HgAl2SnO6 (R-3)

This crystal was derived from HgB2SnO6 (R-3; itself a constructed crystal) by replacing B by Al.

Method
VASP relaxed the cell in r2SCAN, with PBE PAW potentials (O, Al, Sn_d, Hg), a 520 eV cutoff, Gaussian smearing of 0.02 eV. A copy was also relaxed with the hybrid HSE06 (VASP) and PBEsol (VASP).

Computing times, on virtual CPUs of a shared Intel Xeon server
Method | k-points | One run
r2SCAN (VASP) | 7×7×7 | 2.9 min on 2 CPUs
PBEsol (VASP) | 7×7×7 | 2.6 min on 1 CPU
TPSS (VASP) | 7×7×7 | 5.5 min on 2 CPUs
SCAN+rVV10 (VASP) | 7×7×7 | 2.8 min on 4 CPUs
HSE06 (VASP) | 3×3×3 | 2.8 min on 16 CPUs
RPA@r2SCAN (VASP) | n/a | 88 min on 16 CPUs
One run is the wall time to compute the 10-atom cell from scratch, at fixed geometry with those k-points, plus any analysis of its bands, orbitals and charges, which differs between methods. Semilocal runs correct the energies, forces and stresses of HSE06 (VASP) for a coarse k-mesh, and a single run's time leaves them out. The RPA's time for a cell covers about twenty starts of its program, on the primitive cell and several k-meshes, which count as one run.

An atom moved by 1.1 Å as the cell relaxed, so its bonds may not be those that it was built with. Spin-orbit coupling is left out of the properties listed below, though the crystal holds Hg. The HSE06 k-mesh is coarse, which can put its gap about 0.05 eV off.

Structure
The crystal is trigonal (R-3). Its primitive cell in extended XYZ format, in Å:
10
Lattice="5.0978 0 0 -2.5489 -4.4148 0 0 2.9432 -5.6099" pbc="T T T"
Al 0 0 -2.967
Al 2.549 -1.472 -2.643
O 1.691 -0.117 -3.804
O 0.858 -1.354 -1.806
O -0.947 -1.406 -3.804
O 3.496 -0.066 -1.806
O 4.354 1.523 -3.804
O -1.805 -2.994 -1.806
Sn 2.549 1.472 -2.805
Hg 0 0 0

Properties
Band gap (eV): r2SCAN gives 2.06, HSE06 gives 3.13, PBEsol gives 1.49
Formation energy (eV/atom): r2SCAN gives −2.182, HSE06 gives −2.047, PBEsol gives −2.046
Volume per atom (Å³): r2SCAN gives 12.63, HSE06 gives 12.55, PBEsol gives 12.64
Mean static permittivity: PBEsol gives 12.6
Harmonic-mean electron mass (m_e): r2SCAN gives 0.327, HSE06 gives 0.337, PBEsol gives 0.289

In r2SCAN the gap is indirect; the valence edge is mainly O p and Hg d; the conduction edge is mainly Hg s and O s.

Stability
At 0 K, r2SCAN finds almost no stiffness against one strain. The RPA's numerical error is about 5 meV per atom in a crystal with a clear gap and 15 in one without, or at times three times that, so it doesn't resolve smaller differences. In RPA@r2SCAN (VASP), at the r2SCAN geometry, this crystal's formation energy from the elements is −2.206 eV/atom.